Relaxed point defects in CdCrO4 (Cmcm)

Each is one defect in a periodic cell, named by the atoms that it adds and removes. Nearby atoms may have rearranged, and its site needn't be the most stable one. Unless it was free, the lattice is the bulk crystal's, which may come from another functional.

One Cr vacancy (Cd12Cr11O48, charge -6), loosely relaxed in r2SCAN:
71
Lattice="8.5176 -4.3486 0 0 8.6971 6.9632 0 -8.6971 6.9632" pbc="T T T"
O 7.102 -4.515 1.533
O 1.549 -0.168 1.641
Cr 2.869 -1.217 1.656
O 4.26 -0.374 1.736
O 5.818 -6.436 2.917
O 2.769 -2.168 2.981
Cd 2.987 -4.378 3.386
Cd 8.514 -4.181 3.429
Cd 5.787 -0.056 3.544
O 8.317 -2.178 3.698
O 0.021 -2.068 3.684
O 2.58 1.954 3.815
O 5.587 -2.414 3.909
O 7.143 -8.384 4.899
Cr 8.517 -7.447 4.931
O 1.345 -4.074 4.889
O 4.161 0.177 5.043
O 4.236 -8.535 5.229
Cr 2.951 -7.527 5.209
O 6.9 -4.384 5.236
Cr 2.77 1.126 5.162
O 4.16 -4.143 5.31
Cr 5.62 -3.306 5.258
O 1.446 0.116 5.337
O 1.159 4.52 5.423
O 6.953 0.276 5.586
Cr 8.372 1.186 5.565
O 0.018 -2.314 6.355
O 2.996 -6.623 6.549
O 2.899 2.122 6.453
O 5.881 -10.731 6.607
O 5.798 -2.363 6.554
Cd 2.846 4.333 6.828
O 8.505 2.054 6.897
Cd 8.437 -4.487 6.997
Cd 2.441 -4.435 6.973
Cd 5.285 -0.176 7.024
Cd 0.228 -7.732 7.13
Cd 6.939 -8.844 7.237
O 0.453 -5.628 7.339
O 3.203 -1.994 7.254
O 5.693 2.239 7.254
O 2.877 6.555 7.278
O 5.801 -6.715 7.37
O 0.034 2.084 7.4
O 4.359 -4.684 8.25
Cr 5.615 -5.664 8.598
Cr 5.764 3.183 8.551
O 4.352 4.118 8.592
O 1.32 -0.564 8.746
O 7.198 -0.386 8.726
O 4.064 -0.205 8.717
Cr 0.046 3.036 8.712
O 1.423 3.997 8.665
O 7.033 -4.713 8.755
O 1.79 -3.29 8.763
Cr 2.599 -1.696 8.776
O 7.311 -8.293 9.207
Cd 0.688 -4.959 9.625
O 5.306 -6.419 9.995
O 0.09 2.119 10.053
O 3.194 -1.87 10.269
Cd 5.434 -0.11 10.322
Cd 8.513 -4.473 10.509
O 2.992 2.118 10.839
O 5.889 -2.279 10.904
O 8.343 -6.538 11.219
O 1.506 0.314 12.215
Cr 5.868 -3.073 12.314
O 4.564 -4.055 12.4
O 7.28 -3.979 12.398

One Cr vacancy (Cd12Cr11O48, charge -5, atomic moments summing to 0.9 μB), loosely relaxed in r2SCAN:
71
Lattice="8.5176 -4.3486 0 0 8.6971 6.9632 0 -8.6971 6.9632" pbc="T T T"
O 7.054 -4.514 1.519
Cr 2.812 -1.186 1.709
O 1.47 -0.155 1.712
O 4.174 -0.305 1.831
O 5.775 -6.436 2.912
O 2.732 -2.177 3.001
Cd 2.951 -4.406 3.362
Cd 8.395 -4.169 3.386
Cd 5.66 -0.065 3.61
O 8.504 -6.418 3.677
O 8.286 -2.081 3.697
O 2.643 2.111 3.823
O 5.534 -2.407 3.92
O 1.356 -4.062 4.88
Cr 0.017 -3.082 4.938
O 7.177 -8.387 4.959
Cr 2.956 -7.526 5.138
O 4.082 0.247 5.127
O 4.226 -8.549 5.162
O 6.929 -4.332 5.226
O 1.362 0.253 5.234
Cr 2.719 1.228 5.158
O 4.178 -4.205 5.28
Cr 5.593 -3.314 5.257
O 1.166 4.573 5.298
Cr 8.345 1.207 5.487
O 6.954 0.262 5.575
O 3.045 -6.588 6.445
O 0.067 -2.281 6.352
O 2.792 2.178 6.477
O 5.89 -10.687 6.599
O 5.717 -2.38 6.566
O 8.511 2.084 6.807
Cd 2.797 4.428 6.797
Cd 8.468 -4.467 6.989
Cd 2.496 -4.386 6.969
Cd 5.329 -0.17 7.031
Cd 0.261 -7.757 7.089
O 3.116 -2.017 7.214
Cd 7.149 -8.942 7.309
O 5.656 2.213 7.25
O 2.854 6.626 7.307
O 0.587 -5.686 7.417
O 8.487 -2.228 7.357
O 6.009 -6.916 7.505
O 4.428 -4.89 8.221
Cr 5.72 3.175 8.538
Cr 5.719 -5.776 8.639
O 1.384 4.026 8.614
O 4.313 4.106 8.57
O 7.076 -4.747 8.749
O 1.833 -3.29 8.732
O 1.355 -0.49 8.724
O 4.127 -0.371 8.748
O 7.161 -0.34 8.705
Cr 0.009 3.068 8.672
Cr 2.662 -1.584 8.776
O 7.35 -8.856 9.415
Cd 0.988 -4.927 9.758
O 0.061 2.15 10.007
O 5.459 -6.47 10.082
O 3.029 -1.918 10.316
Cd 5.527 -0.081 10.359
Cd 0.024 -0.095 10.506
O 2.964 2.081 10.738
O 5.82 -2.275 10.898
O 8.244 -6.532 11.136
O 1.506 0.318 12.2
Cr 5.859 -3.047 12.323
O 7.289 -3.928 12.377
O 4.577 -4.054 12.46

O in place of one Cr atom (Cd12Cr11O49, charge +2), loosely relaxed in r2SCAN:
72
Lattice="8.5176 -4.3486 0 0 8.6971 6.9632 0 -8.6971 6.9632" pbc="T T T"
O 7.083 -4.578 1.767
Cr 2.862 -1.147 1.756
O 1.478 -0.176 1.76
O 4.274 -0.211 1.755
O 5.652 -6.451 3.081
O 2.844 -2.066 3.077
Cd 2.773 -4.328 3.464
Cd 0.002 -0.247 3.494
Cd 5.558 0.057 3.58
O 5.78 -2.174 3.802
O 0.013 -2.422 3.874
O 2.838 2.165 3.904
O 4.352 -4.078 5.068
Cr 5.729 -3.117 5.12
O 4.148 -8.427 5.185
Cr 2.782 -7.456 5.241
O 7.095 -4.085 5.165
O 7.128 0.184 5.19
O 1.4 0.276 5.18
Cr 8.516 1.124 5.207
Cr 2.779 1.231 5.233
O 1.384 4.531 5.164
O 7.125 -8.519 5.303
Cr 8.515 -7.58 5.277
O 1.38 -4.18 5.325
O 4.142 0.257 5.297
O 8.504 -6.571 6.535
O 5.668 -2.229 6.466
O 2.828 -6.515 6.571
O 2.749 2.129 6.569
O 0.013 6.299 6.6
O 5.772 -10.847 6.661
Cd 5.555 -8.615 6.909
Cd 3.032 -4.273 6.863
Cd 8.502 -4.327 6.967
Cd 5.658 0.003 6.988
Cd 2.774 4.361 7.012
Cd 0 8.474 6.99
O 5.693 -6.44 7.378
O 2.793 -2.135 7.375
O 8.472 -2.105 7.389
O 5.665 2.251 7.397
O 2.84 6.632 7.396
O 8.498 -10.699 7.537
O 7.486 -10.405 8.583
O 1.075 -6.046 8.609
O 7.353 -9.137 8.68
Cr 5.659 -5.531 8.715
O 1.192 -4.794 8.688
O 4.232 -4.619 8.722
O 6.998 -4.546 8.716
Cr 2.797 -1.222 8.716
Cr 8.472 -1.194 8.72
O 1.424 -0.263 8.719
O 4.172 -0.277 8.726
O 7.093 -0.24 8.722
Cr 5.667 3.174 8.723
O 1.328 4.125 8.723
O 4.303 4.137 8.718
O 5.706 -6.461 10.036
O 2.783 -2.159 10.038
O 8.469 -2.114 10.047
Cd 8.499 -4.335 10.466
Cd 5.664 0.005 10.457
Cd 3.026 -4.299 10.585
O 8.501 -6.567 10.907
O 2.754 2.133 10.867
O 5.666 -2.226 10.961
O 7.102 -4.061 12.273
Cr 5.728 -3.107 12.309
O 1.41 0.286 12.255
O 4.367 -4.076 12.372

O in place of one Cr atom (Cd12Cr11O49, charge +4), loosely relaxed in r2SCAN:
72
Lattice="8.5176 -4.3486 0 0 8.6971 6.9632 0 -8.6971 6.9632" pbc="T T T"
O 7.016 -4.585 1.672
Cr 2.821 -1.139 1.771
O 1.421 -0.172 1.824
O 4.209 -0.179 1.761
O 5.644 -6.464 3.018
O 1.515 2.371 3.037
O 2.841 -2.08 3.074
Cd 8.375 -4.707 3.44
Cd 5.707 -0.022 3.445
Cd 2.757 -4.325 3.474
O 5.738 -2.219 3.744
O 2.821 2.266 3.729
O 0.017 -2.5 3.823
O 4.163 -8.407 5.142
O 4.353 -4.094 5.087
O 7.113 -4.07 5.13
Cr 5.712 -3.124 5.089
O 7.18 0.17 5.135
O 1.446 0.272 5.103
O 1.464 4.607 5.139
Cr 2.779 -7.458 5.216
O 4.154 0.303 5.188
Cr 2.785 1.179 5.212
Cr 0.021 5.508 5.158
O 7.105 -8.551 5.281
Cr 8.498 -7.615 5.253
O 1.368 -4.202 5.34
O 4.408 4.521 5.447
O 5.667 -2.204 6.412
O 8.479 -6.559 6.475
O 8.509 2.018 6.521
O 2.728 2.089 6.504
O 2.808 -6.561 6.573
O 5.681 -10.86 6.681
Cd 5.499 -8.608 6.874
Cd 2.996 -4.343 6.893
Cd 5.746 -0.007 6.936
Cd 8.377 -4.347 6.969
Cd 2.769 4.416 7.004
Cd 0.045 8.576 6.984
O 5.62 2.221 7.324
O 8.448 -10.635 7.414
O 5.667 -6.451 7.426
O 8.449 -2.114 7.359
O 2.78 6.672 7.39
O 2.747 -2.21 7.495
O 7.606 -10.395 8.343
O 7.238 -9.136 8.453
O 4.188 -0.22 8.596
O 1.431 -0.128 8.581
Cr 5.624 3.143 8.65
Cr 8.474 -1.201 8.694
Cr 2.778 -1.109 8.684
O 7.1 -0.238 8.711
O 1.339 4.104 8.685
O 4.244 4.094 8.677
Cr 5.636 -5.559 8.771
O 4.233 -4.606 8.753
O 6.995 -4.598 8.788
O 1.463 -5.186 9.45
O 8.473 -2.106 10.029
O 5.63 -6.498 10.092
O 2.733 -1.832 10.143
Cd 0.024 0.03 10.445
Cd 5.646 -0.011 10.413
Cd 3.193 -3.898 10.587
O 8.504 -6.571 10.832
O 2.739 2.148 10.855
O 5.558 -2.238 10.976
O 1.421 0.26 12.214
O 7.14 -3.967 12.278
Cr 5.713 -3.109 12.33

O in place of one Cr atom (Cd12Cr11O49, charge +3, atomic moments summing to 0.9 μB), loosely relaxed in r2SCAN:
72
Lattice="8.5176 -4.3486 0 0 8.6971 6.9632 0 -8.6971 6.9632" pbc="T T T"
O 7.026 -4.579 1.683
Cr 2.83 -1.141 1.772
O 1.432 -0.184 1.821
O 4.22 -0.181 1.76
O 5.654 -6.468 3.018
O 1.461 2.342 3.048
O 2.852 -2.077 3.081
Cd 8.387 -4.703 3.438
Cd 2.762 -4.324 3.462
Cd 5.704 -0.007 3.451
O 5.759 -2.206 3.737
O 2.819 2.263 3.74
O 0.021 -2.493 3.828
O 4.168 -8.4 5.143
O 4.369 -4.084 5.07
O 7.126 -4.055 5.132
Cr 5.725 -3.111 5.082
O 7.176 0.174 5.133
O 1.449 0.284 5.113
Cr 2.779 -7.455 5.223
O 4.157 0.312 5.198
Cr 2.79 1.196 5.215
O 1.448 4.603 5.152
Cr 0.024 5.509 5.171
O 7.108 -8.543 5.285
Cr 8.503 -7.61 5.257
O 1.375 -4.192 5.343
O 4.404 4.524 5.425
O 5.666 -2.188 6.401
O 8.48 -6.55 6.477
O 8.507 2.014 6.539
O 2.74 2.096 6.514
O 2.807 -6.553 6.578
O 5.67 -10.863 6.666
Cd 5.496 -8.614 6.871
Cd 3.021 -4.334 6.872
Cd 5.759 0.018 6.938
Cd 8.392 -4.337 6.975
Cd 2.77 4.416 7.008
Cd 0.037 8.557 6.986
O 5.619 2.237 7.324
O 8.43 -10.661 7.405
O 5.661 -6.451 7.418
O 8.459 -2.112 7.36
O 2.797 6.665 7.394
O 2.755 -2.212 7.484
O 7.565 -10.416 8.321
O 7.222 -9.144 8.435
O 1.429 -0.154 8.603
O 4.184 -0.213 8.586
O 4.224 -4.605 8.744
Cr 8.475 -1.205 8.7
Cr 2.79 -1.121 8.684
O 7.101 -0.243 8.717
Cr 5.628 3.151 8.656
O 1.332 4.107 8.695
O 4.26 4.109 8.687
Cr 5.629 -5.554 8.761
O 6.985 -4.592 8.776
O 1.367 -5.219 9.467
O 8.471 -2.118 10.028
O 5.63 -6.491 10.083
O 2.772 -1.861 10.133
Cd 0.022 0.023 10.448
Cd 5.642 -0.006 10.407
Cd 3.158 -3.941 10.584
O 8.513 -6.563 10.848
O 2.734 2.153 10.864
O 5.575 -2.234 10.965
O 1.428 0.26 12.223
O 7.133 -3.977 12.274
Cr 5.709 -3.114 12.315
